Relaxed surfaces of Ti5Ga4 (P63/mcm)

Miller indices refer to the conventional cell with roughly a = 7.9 Å, c = 5.5 Å. A slab's termination, or an adsorbate's site, needn't be the most stable one. Unless it was free, the lattice is the bulk crystal's, which may come from another functional.

A (10-10) slab (16 Ga and 20 Ti atoms, net moment 3.9 μB), relaxed in RPBE with the first 18 atoms held:
36
Lattice="5.4959 0 0 0 7.9422 0 0 0 26.5039" pbc="T T F"
Ti 1.374 1.093 6.282
Ti 4.122 6.849 6.282
Ga 4.122 1.55 6.512
Ga 1.374 6.392 6.512
Ti 0 3.971 6.617
Ti 2.748 3.971 6.617
Ga 1.374 2.471 8.499
Ga 4.122 5.471 8.499
Ti 0 0 8.602
Ti 2.748 0 8.602
Ti 4.122 2.825 9.014
Ti 1.374 5.117 9.014
Ga 4.122 0.962 11.026
Ti 1.374 1.717 11.026
Ga 0 3.971 11.026
Ga 2.748 3.971 11.026
Ti 4.122 6.226 11.026
Ga 1.374 6.98 11.026
Ti 4.122 2.863 12.963
Ti 1.374 5.08 12.963
Ti 0 0 13.335
Ti 2.748 0 13.335
Ga 1.374 2.438 13.663
Ga 4.122 5.504 13.663
Ga 4.122 1.519 15.249
Ga 1.374 6.423 15.249
Ti 0 3.971 15.646
Ti 2.748 3.971 15.646
Ti 1.374 1.004 15.982
Ti 4.122 6.938 15.982
Ti 4.122 2.337 17.729
Ti 1.374 5.605 17.729
Ga 1.374 2.841 17.893
Ga 4.122 5.101 17.893
Ga 0 0 18.36
Ga 2.748 0 18.36

A (10-10) slab (16 Ga and 20 Ti atoms, net moment 2.6 μB), relaxed in RPBE with the first 18 atoms held:
36
Lattice="5.4959 0 0 0 7.9422 0 0 0 26.5039" pbc="T T F"
Ga 0 0 5.673
Ga 2.748 0 5.673
Ga 1.374 2.83 6.111
Ga 4.122 5.112 6.111
Ti 4.122 2.351 6.276
Ti 1.374 5.591 6.276
Ti 1.374 1.03 8.059
Ti 4.122 6.912 8.059
Ti 0 3.971 8.361
Ti 2.748 3.971 8.361
Ga 4.122 1.506 8.747
Ga 1.374 6.436 8.747
Ga 1.374 2.467 10.372
Ga 4.122 5.476 10.372
Ti 0 0 10.685
Ti 2.748 0 10.685
Ti 4.122 2.844 11.026
Ti 1.374 5.098 11.026
Ti 1.374 1.68 12.898
Ti 4.122 6.262 12.898
Ga 4.122 0.975 13.01
Ga 0 3.971 13.036
Ga 2.748 3.971 13.036
Ga 1.374 6.967 13.01
Ti 4.122 2.779 15.054
Ti 1.374 5.163 15.054
Ti 0 0 15.391
Ti 2.748 0 15.391
Ga 1.374 2.483 15.448
Ga 4.122 5.459 15.448
Ti 0 3.971 17.38
Ti 2.748 3.971 17.38
Ga 4.122 1.527 17.538
Ga 1.374 6.415 17.538
Ti 1.374 1.133 17.681
Ti 4.122 6.809 17.681

A (10-10) slab with N added as an adsorbate (32 Ga, 1 N and 40 Ti atoms, net moment 1.9 μB), relaxed in RPBE with the first 36 atoms held:
73
Lattice="5.4959 7.9422 0 -5.4959 7.9422 0 0 0 26.5039" pbc="T T F"
Ga 0 0 5.673
Ga -2.748 7.942 5.673
Ga 0 7.942 5.673
Ga 2.748 7.942 5.673
Ga 1.374 2.83 6.111
Ga -1.374 5.112 6.111
Ga 1.374 10.772 6.111
Ga -1.374 13.054 6.111
Ti -1.374 2.351 6.276
Ti 1.374 5.591 6.276
Ti -1.374 10.293 6.276
Ti 1.374 13.533 6.276
Ti -1.374 6.912 8.059
Ti 4.122 6.912 8.059
Ti -4.122 8.972 8.059
Ti 1.374 8.972 8.059
Ti -2.748 3.971 8.361
Ti 0 3.971 8.361
Ti 2.748 3.971 8.361
Ti 0 11.913 8.361
Ga -4.122 6.436 8.747
Ga 1.374 6.436 8.747
Ga -1.374 9.449 8.747
Ga 4.122 9.449 8.747
Ga 1.374 2.467 10.372
Ga -1.374 5.476 10.372
Ga 1.374 10.409 10.372
Ga -1.374 13.418 10.372
Ti 0 0 10.685
Ti -2.748 7.942 10.685
Ti 0 7.942 10.685
Ti 2.748 7.942 10.685
Ti -1.374 2.844 11.026
Ti 1.374 5.098 11.026
Ti -1.374 10.786 11.026
Ti 1.374 13.041 11.026
Ti -1.387 6.255 12.921
Ti 4.135 6.255 12.921
Ti 1.374 9.596 12.904
Ti -4.122 9.669 12.908
Ga -0.009 3.99 13.011
Ga 2.757 3.99 13.011
Ga 1.374 6.935 13.027
Ga -4.122 6.996 13.009
Ga -1.388 8.916 13.01
Ga 4.136 8.916 13.01
Ga 0.013 11.905 13.027
Ga 2.735 11.905 13.027
Ti -1.358 2.817 15.017
Ti 1.374 5.061 15.045
Ti -1.39 10.76 15.017
Ti 1.374 13.125 15.039
Ti -2.739 7.941 15.393
Ti -0.003 7.942 15.363
Ti 2.751 7.942 15.363
Ti 5.487 7.941 15.393
Ga 1.374 2.417 15.467
Ga -1.373 5.473 15.494
Ga 1.374 10.427 15.458
Ga -1.375 13.415 15.494
Ga 1.374 6.416 17.435
Ga -1.326 9.467 17.436
Ga 4.074 9.467 17.436
Ti 0.042 11.917 17.419
Ti 2.706 11.917 17.419
Ti -0.022 3.968 17.468
Ga -4.122 6.442 17.498
Ti -2.726 11.91 17.468
Ti -1.364 6.846 17.718
Ti 4.112 6.846 17.718
Ti 1.374 9.043 17.692
Ti -4.122 9.142 17.849
N 1.374 2.995 18.404
